Relaxed structures from a DFT study of interstitial H at the Ga core of the 90° Shockley partial in GaAs (F-43m)

They can include metastable forms and reference structures, such as a clean host or a free molecule. Learned potentials proposed many of the starting structures, and made any amorphous part.

The defect in the dipole's cell (As288Ga288H, charge -1), relaxed in r2SCAN:
577
Lattice="19.6274 -19.6999 0.0151 21.968 19.6999 -0.0305 0 0 16.0337" pbc="T T T"
Ga 22.708 -15.987 0.013
As 22.617 -13.532 0.009
Ga 17.992 -12.71 0.01
Ga 24.895 -12.664 0.01
As 10.979 -10.254 0.015
As 17.967 -10.249 0.01
As 24.877 -10.225 0.007
Ga 20.287 -9.429 0.012
As 20.328 -6.972 0.016
As 27.205 -6.982 0.011
Ga 29.512 -6.191 0.026
Ga 8.593 -6.127 0.014
Ga 15.704 -6.142 0.007
Ga 22.648 -6.145 0.016
As 8.502 -3.664 0.014
As 15.835 -3.686 0.006
As 22.778 -3.688 0.021
As 29.562 -3.741 0.023
Ga 3.806 -2.868 0.009
Ga 18.199 -2.868 0.018
Ga 25.108 -2.86 0.024
As 18.543 -0.425 0.024
Ga 1.101 0.419 0.012
Ga 7.902 0.447 0.048
Ga 20.873 0.417 0.021
As 35.437 2.816 -0.016
As 21.149 2.868 0.015
As 14.364 3.004 0.01
Ga 23.487 3.699 0.019
Ga 16.65 3.755 0.016
As 30.6 6.105 0.01
As 16.713 6.187 0.012
As 23.587 6.158 0.009
Ga 12.143 6.997 -0.011
Ga 19.009 6.993 0.006
Ga 25.92 6.967 0.012
Ga 32.936 6.952 -0.011
As 12.132 9.423 -0.004
As 19.024 9.439 0
As 25.948 9.433 -0.001
Ga 14.44 10.19 0.008
Ga 21.322 10.265 -0.006
Ga 28.273 10.253 0.005
As 14.417 12.615 0.026
As 21.281 12.719 -0.017
As 28.245 12.722 -0.011
Ga 23.582 13.543 -0.017
Ga 31.88 -3.028 0.149
As 3.445 -0.415 0.074
Ga 30.595 3.616 0.052
Ga 13.887 0.624 0.293
As 32.446 -0.638 0.553
Ga 11.656 0.618 1.352
As 34.706 -0.627 1.727
Ga 12.176 -6.061 1.948
As 12.244 -3.575 1.864
As 10.971 2.936 1.921
As 16.972 -16.819 2.003
Ga 19.271 -15.984 2.011
As 19.164 -13.53 2.011
As 26.042 -13.492 1.995
Ga 14.466 -12.745 2.011
Ga 21.468 -12.706 2.013
As 14.466 -10.261 2.008
As 21.441 -10.252 2.013
As 28.304 -10.244 1.999
Ga 30.611 -9.483 2.013
Ga 9.814 -9.397 2.025
Ga 16.799 -9.431 2.017
Ga 23.743 -9.416 2.016
As 30.599 -7.061 2.026
As 16.843 -6.963 2.025
As 23.781 -6.967 2.018
As 9.826 -6.901 2.013
Ga 19.182 -6.149 2.022
Ga 26.09 -6.146 2.017
As 5.025 -3.669 2.02
As 19.316 -3.69 2.032
As 26.206 -3.695 2.027
Ga 35.122 -3.037 1.968
Ga 21.661 -2.855 2.026
Ga 14.689 -2.811 1.988
As 21.999 -0.41 2.019
As 28.86 -0.442 2.033
Ga 17.502 0.412 2.046
Ga 24.379 0.412 2.001
Ga 39.269 0.426 1.961
As 4.232 2.878 1.997
As 17.722 2.868 2.017
As 24.652 2.866 2.01
Ga 27.034 3.649 2.03
Ga 34.146 3.573 1.988
Ga 20.029 3.698 2.019
Ga 6.479 3.771 1.975
Ga 13.215 3.831 1.984
As 27.094 6.128 2.008
As 34.103 6.077 1.984
As 13.272 6.246 2.012
As 20.132 6.154 2.009
Ga 29.441 6.932 2.032
Ga 8.699 7.03 1.959
Ga 15.581 6.989 2.017
Ga 22.443 6.983 2.011
As 15.583 9.419 2.022
As 22.474 9.443 2.001
As 29.462 9.425 2.006
Ga 17.872 10.243 2.004
Ga 24.789 10.269 2
As 17.831 12.688 1.993
As 24.76 12.732 1.99
Ga 20.114 13.524 1.987
Ga 27.077 13.566 1.996
As 20.004 15.976 1.968
Ga 22.28 16.816 1.97
As 21.96 19.274 1.974
Ga 32.906 -6.34 2.064
As 32.902 -3.938 2.131
Ga 28.527 -2.892 2.052
Ga 7.342 -2.791 2.058
As 15.211 -0.4 2.072
Ga 4.647 0.432 2.056
As 31.721 2.795 2.087
As 7.038 -0.331 2.183
Ga 31.192 0.391 2.33
As 11.762 -0.368 3.657
Ga 11.184 -2.757 3.919
As 38.086 -0.432 3.905
Ga 35.691 0.393 3.851
Ga 9.852 3.819 3.942
As 20.432 -16.821 4.012
Ga 22.72 -15.985 4.019
As 15.668 -13.548 4.01
As 22.616 -13.535 4.015
Ga 17.988 -12.719 4.013
Ga 24.905 -12.702 4.013
As 10.979 -10.267 4.021
As 17.969 -10.259 4.015
As 24.87 -10.257 4.016
Ga 13.299 -9.393 4.004
Ga 20.288 -9.435 4.017
Ga 27.165 -9.444 4.009
As 20.333 -6.979 4.02
As 27.172 -7.013 4.023
As 13.321 -6.902 3.987
Ga 29.471 -6.24 4.027
Ga 15.678 -6.112 4.025
Ga 22.65 -6.143 4.022
Ga 8.668 -6.008 4.022
As 36.235 -3.769 4.008
As 22.782 -3.692 4.023
As 15.776 -3.645 4.039
As 8.695 -3.495 4.025
Ga 3.779 -2.877 4.01
Ga 18.162 -2.851 4.029
Ga 25.107 -2.859 4.036
As 3.442 -0.42 4.004
As 25.434 -0.418 4.03
Ga 1.121 0.424 3.985
Ga 20.866 0.416 4.036
As 35.401 2.844 3.979
As 14.288 2.871 3.967
As 21.16 2.868 4.016
As 7.572 3.005 3.993
Ga 16.587 3.684 4.013
Ga 23.501 3.693 4.016
Ga 37.731 3.689 3.97
As 16.685 6.137 4.017
As 9.846 6.245 3.951
As 23.6 6.158 4.008
Ga 32.934 6.935 3.999
Ga 12.138 7.031 4.012
Ga 18.987 6.961 4.012
Ga 25.933 6.979 4.007
As 19.012 9.413 4.004
As 12.129 9.453 4.014
As 25.97 9.453 3.999
Ga 14.442 10.201 4.035
Ga 21.31 10.249 4.003
Ga 28.301 10.292 4.003
As 21.27 12.705 3.992
As 28.304 12.781 3.992
Ga 16.683 13.485 4.003
Ga 23.57 13.531 3.99
As 23.454 15.986 3.977
Ga 18.847 16.817 3.965
As 29.52 -3.829 4.053
Ga 31.801 -3.02 4.107
As 18.515 -0.409 4.088
Ga 27.805 0.341 4.124
Ga 14.061 0.398 4.061
As 28.165 2.812 4.053
Ga 30.572 3.585 4.11
As 30.599 6.083 4.057
As 14.419 12.622 4.059
Ga 8.075 0.617 4.277
As 31.435 -0.685 4.431
Ga 10.308 0.608 5.334
As 34.846 -0.476 5.932
Ga 39.241 0.414 5.922
As 10.942 2.928 5.914
As 16.948 -16.828 6.008
Ga 19.255 -15.996 6.013
As 19.155 -13.539 6.019
As 26.042 -13.493 6.028
Ga 14.492 -12.714 6.014
Ga 21.46 -12.714 6.02
As 21.432 -10.259 6.023
As 14.477 -10.241 6.005
As 28.31 -10.246 6.009
Ga 30.611 -9.459 6.031
Ga 9.813 -9.402 6.024
Ga 16.808 -9.428 6.016
Ga 23.734 -9.424 6.018
As 16.849 -6.968 6.014
As 23.767 -6.976 6.028
As 30.603 -7.036 6.037
As 9.824 -6.907 6.023
Ga 19.184 -6.154 6.02
Ga 26.074 -6.155 6.028
Ga 12.169 -6.057 6.01
As 4.996 -3.703 6.004
As 19.313 -3.701 6.019
As 26.181 -3.714 6.043
As 12.224 -3.567 6.01
Ga 21.653 -2.866 6.021
Ga 35.083 -2.935 6.001
Ga 7.298 -2.814 6.003
Ga 28.464 -2.826 6.022
As 21.97 -0.421 6.026
Ga 4.465 0.422 6.039
Ga 24.295 0.419 6.016
As 4.228 2.884 6.01
As 17.699 2.861 6.021
As 24.628 2.87 6.025
Ga 13.235 3.721 5.978
Ga 20.021 3.682 6.016
Ga 26.996 3.687 6.031
Ga 34.201 3.661 6.021
Ga 6.487 3.77 6.015
As 20.127 6.142 6.015
As 34.143 6.133 6.001
As 13.259 6.167 5.997
As 27.077 6.154 6.019
Ga 8.706 7.02 5.97
Ga 15.56 6.96 6.021
Ga 22.442 6.969 6.011
Ga 29.422 6.956 6.036
As 15.577 9.398 6.034
As 22.47 9.429 6.005
As 29.455 9.44 6.014
Ga 17.87 10.223 6.008
Ga 24.785 10.252 6.002
As 17.836 12.667 5.997
As 24.749 12.713 5.992
Ga 20.112 13.528 5.993
Ga 27.064 13.54 5.989
As 20.004 15.984 5.976
Ga 22.282 16.824 5.979
As 21.97 19.284 5.953
Ga 32.901 -6.27 6.075
As 32.871 -3.85 6.12
Ga 14.638 -2.784 6.064
As 28.988 -0.464 6.084
As 6.744 -0.401 6.067
Ga 17.325 0.417 6.085
As 31.886 2.776 6.114
As 14.929 -0.335 6.21
Ga 32.551 0.37 6.267
As 10.196 -0.383 7.648
Ga 10.809 -2.777 7.914
Ga 27.654 0.358 7.906
Ga 35.944 0.384 7.897
Ga 9.87 3.787 7.924
As 20.421 -16.824 8.019
Ga 22.706 -15.987 8.017
As 15.671 -13.535 8.022
As 22.616 -13.533 8.023
Ga 17.989 -12.712 8.025
Ga 24.896 -12.668 8.016
As 10.972 -10.265 8.031
As 17.962 -10.252 8.026
As 24.875 -10.229 8.023
Ga 13.303 -9.425 8.013
Ga 20.281 -9.434 8.027
Ga 27.18 -9.427 8.014
As 20.315 -6.98 8.032
As 27.2 -6.986 8.027
As 13.348 -6.947 7.993
Ga 22.631 -6.153 8.03
Ga 29.503 -6.186 8.038
Ga 8.591 -6.125 8.026
Ga 15.698 -6.146 8.022
As 36.233 -3.794 7.987
As 8.5 -3.665 8.02
As 15.827 -3.69 8.018
As 22.743 -3.702 8.037
As 29.542 -3.746 8.029
Ga 3.802 -2.875 8.018
Ga 18.19 -2.873 8.028
Ga 25.057 -2.863 8.025
As 18.53 -0.43 8.027
As 38.241 -0.44 7.972
Ga 1.09 0.417 8.02
Ga 7.907 0.42 8.03
Ga 20.852 0.416 8.017
As 28.128 2.815 8.028
As 35.436 2.819 8.005
As 7.628 2.892 7.994
As 21.145 2.865 8.026
As 14.362 3 8.015
Ga 16.649 3.747 8.025
Ga 23.482 3.695 8.025
Ga 37.739 3.706 7.995
As 30.588 6.069 8.03
As 9.841 6.215 7.967
As 16.714 6.181 8.026
As 23.586 6.155 8.021
Ga 32.92 6.936 8.004
Ga 12.141 6.991 7.996
Ga 19.01 6.987 8.019
Ga 25.916 6.971 8.023
As 12.133 9.418 8.004
As 19.025 9.433 8.015
As 25.946 9.434 8.013
Ga 14.433 10.21 8.036
Ga 21.322 10.259 8.008
Ga 28.272 10.251 8.018
As 21.279 12.713 7.997
As 28.244 12.719 8.002
Ga 16.687 13.469 7.997
Ga 23.579 13.537 7.996
As 23.469 15.992 7.984
Ga 18.85 16.796 7.986
As 3.422 -0.424 8.06
As 25.312 -0.422 8.052
Ga 30.54 3.561 8.07
As 14.405 12.643 8.065
Ga 31.845 -3.013 8.172
Ga 13.899 0.618 8.298
As 32.356 -0.622 8.6
Ga 11.648 0.625 9.321
As 34.668 -0.604 9.729
As 12.237 -3.565 9.871
As 10.979 2.938 9.906
As 16.976 -16.819 10.017
Ga 19.274 -15.983 10.025
As 19.163 -13.531 10.027
As 26.039 -13.497 10.007
Ga 14.456 -12.754 10.026
Ga 21.466 -12.709 10.026
As 14.458 -10.268 10.024
As 21.435 -10.257 10.028
As 28.306 -10.257 10.013
Ga 30.617 -9.5 10.02
Ga 9.812 -9.4 10.039
Ga 16.792 -9.439 10.033
Ga 23.736 -9.424 10.029
As 30.605 -7.079 10.024
As 16.832 -6.97 10.042
As 23.766 -6.977 10.031
As 9.825 -6.902 10.026
Ga 19.169 -6.157 10.039
Ga 26.073 -6.163 10.027
Ga 12.173 -6.055 9.962
As 5.012 -3.683 10.034
As 26.159 -3.713 10.026
Ga 35.096 -3.01 9.992
Ga 21.629 -2.863 10.041
Ga 28.466 -2.912 10.029
Ga 14.688 -2.817 10.004
As 28.69 -0.455 9.965
Ga 4.577 0.426 10.044
Ga 24.219 0.43 10.036
Ga 39.291 0.429 9.982
As 4.222 2.877 10.009
As 17.722 2.864 10.03
As 24.619 2.872 10.037
Ga 34.133 3.555 10.004
Ga 20.029 3.693 10.035
Ga 27 3.674 10.031
Ga 6.47 3.767 9.957
Ga 13.225 3.829 9.993
As 20.132 6.148 10.025
As 27.078 6.145 10.032
As 34.089 6.063 10.001
As 13.273 6.243 10.022
Ga 29.433 6.926 10.04
Ga 8.702 7.014 9.969
Ga 15.582 6.984 10.029
Ga 22.442 6.98 10.025
As 15.585 9.416 10.034
As 22.473 9.439 10.016
As 29.46 9.422 10.021
Ga 17.875 10.239 10.02
Ga 24.786 10.264 10.016
As 17.835 12.683 10.01
As 24.756 12.725 10.005
Ga 20.118 13.519 10.004
Ga 27.072 13.554 10.009
As 20.011 15.971 9.987
Ga 22.285 16.813 9.987
As 21.973 19.271 9.994
Ga 32.89 -6.292 10.108
As 19.292 -3.699 10.05
Ga 7.333 -2.833 10.066
As 6.946 -0.377 10.117
As 15.223 -0.408 10.077
As 21.89 -0.412 10.06
Ga 17.513 0.409 10.061
As 31.686 2.747 10.117
As 32.85 -3.867 10.196
Ga 30.967 0.365 10.353
As 11.797 -0.382 11.665
Ga 35.709 0.401 11.835
Ga 11.19 -2.769 11.941
As 38.098 -0.431 11.915
Ga 9.872 3.785 11.923
As 20.431 -16.823 12.029
Ga 22.715 -15.986 12.033
As 15.669 -13.546 12.025
As 22.611 -13.538 12.032
Ga 17.989 -12.719 12.029
Ga 24.898 -12.71 12.025
As 10.976 -10.269 12.037
As 17.966 -10.26 12.031
As 24.862 -10.268 12.03
Ga 27.16 -9.47 12.021
Ga 13.297 -9.396 12.02
Ga 20.285 -9.439 12.033
As 20.325 -6.983 12.036
As 27.157 -7.042 12.03
As 13.319 -6.904 12.001
Ga 29.467 -6.326 12.028
Ga 22.64 -6.151 12.035
Ga 15.676 -6.116 12.045
Ga 8.668 -6.016 12.037
As 29.449 -3.918 12.016
As 36.235 -3.765 12.011
As 22.757 -3.698 12.038
As 8.696 -3.498 12.037
Ga 3.781 -2.883 12.028
Ga 25.076 -2.873 12.031
As 3.439 -0.425 12.029
As 25.328 -0.42 12.031
Ga 1.121 0.422 12.01
Ga 27.643 0.385 11.965
As 35.41 2.847 11.988
As 14.293 2.871 11.982
As 21.149 2.87 12.044
As 7.559 3.052 12.012
Ga 16.595 3.68 12.029
Ga 23.484 3.705 12.037
Ga 37.74 3.694 11.982
As 16.689 6.132 12.029
As 9.843 6.219 11.967
As 23.594 6.167 12.031
Ga 32.931 6.932 12.014
Ga 12.136 7.018 12.023
Ga 18.99 6.958 12.028
Ga 25.926 6.99 12.029
As 12.127 9.442 12.029
As 19.016 9.409 12.02
As 25.967 9.461 12.02
Ga 14.441 10.192 12.043
Ga 21.313 10.245 12.02
Ga 28.3 10.292 12.017
As 21.274 12.701 12.009
As 28.302 12.781 12.008
Ga 16.687 13.486 12.016
Ga 23.572 13.527 12.007
As 23.457 15.983 11.995
Ga 18.851 16.817 11.978
As 15.773 -3.648 12.059
Ga 18.157 -2.854 12.054
As 18.49 -0.41 12.127
Ga 14.101 0.395 12.069
Ga 20.828 0.421 12.091
As 28.139 2.821 12.055
Ga 30.564 3.59 12.121
As 30.59 6.085 12.072
As 14.424 12.617 12.067
Ga 31.667 -3.049 12.202
Ga 7.696 0.656 12.193
H 9.272 0.461 12.622
As 31.143 -0.645 12.687
Ga 10.709 0.618 13.573
As 28.884 -0.615 13.815
As 34.81 -0.475 13.887
Ga 39.246 0.417 13.936
As 10.954 2.994 13.948
As 16.952 -16.826 14.022
Ga 19.259 -15.995 14.031
As 19.154 -13.539 14.037
As 26.036 -13.483 14.048
Ga 14.499 -12.708 14.03
Ga 21.459 -12.717 14.039
As 21.429 -10.263 14.04
As 28.31 -10.256 14.025
As 14.481 -10.238 14.021
Ga 9.813 -9.402 14.04
Ga 16.811 -9.426 14.034
Ga 23.73 -9.434 14.034
As 16.853 -6.966 14.033
As 23.758 -6.987 14.041
As 9.824 -6.906 14.041
Ga 19.189 -6.152 14.041
Ga 26.067 -6.191 14.039
Ga 12.172 -6.069 14.027
As 4.998 -3.703 14.025
As 19.319 -3.698 14.042
As 26.136 -3.747 14.044
As 12.232 -3.577 14.027
Ga 28.442 -3.017 14.012
Ga 21.66 -2.863 14.049
Ga 35.079 -2.939 13.997
Ga 7.309 -2.839 14.019
As 4.221 2.885 14.029
As 17.697 2.864 14.046
As 24.622 2.88 14.046
Ga 13.272 3.741 14
Ga 20.018 3.688 14.043
Ga 26.985 3.688 14.036
Ga 34.225 3.674 14.032
As 20.125 6.147 14.037
As 34.149 6.144 14.016
As 13.263 6.18 14.016
As 27.077 6.155 14.037
Ga 8.707 7.009 13.988
Ga 15.57 6.958 14.033
Ga 22.439 6.975 14.034
As 15.583 9.392 14.04
As 22.471 9.434 14.026
As 29.454 9.446 14.03
Ga 17.874 10.222 14.021
Ga 24.785 10.256 14.024
As 17.842 12.666 14.008
As 24.75 12.716 14.013
Ga 20.118 13.527 14.008
Ga 27.066 13.539 14.008
As 20.011 15.984 13.987
Ga 22.287 16.825 13.995
As 21.975 19.285 13.977
Ga 30.613 -9.475 14.05
As 30.603 -7.05 14.055
Ga 32.904 -6.294 14.079
As 32.871 -3.867 14.127
Ga 14.646 -2.784 14.087
As 6.737 -0.415 14.128
As 21.983 -0.417 14.064
Ga 4.448 0.424 14.07
Ga 17.32 0.421 14.124
Ga 24.31 0.431 14.059
As 31.904 2.807 14.125
Ga 6.471 3.786 14.056
Ga 29.421 6.965 14.05
As 14.925 -0.332 14.239
Ga 32.556 0.408 14.354
As 10.192 -0.414 15.727
Ga 10.827 -2.821 15.939
Ga 35.914 0.369 15.89
As 20.422 -16.823 16.039
As 15.674 -13.535 16.039
Ga 13.311 -9.421 16.031
Ga 27.183 -9.425 16.03
As 13.354 -6.946 16.011
As 36.239 -3.795 15.982
As 25.518 -0.42 15.995
As 38.224 -0.438 15.97
Ga 27.925 0.4 16.004
As 7.626 2.91 16.021
As 28.192 2.85 16.015
Ga 37.741 3.703 16.01
Ga 9.87 3.799 15.989
As 9.842 6.224 15.992
Ga 16.69 13.465 16.005
As 23.473 15.998 16.002
Ga 18.853 16.799 15.991
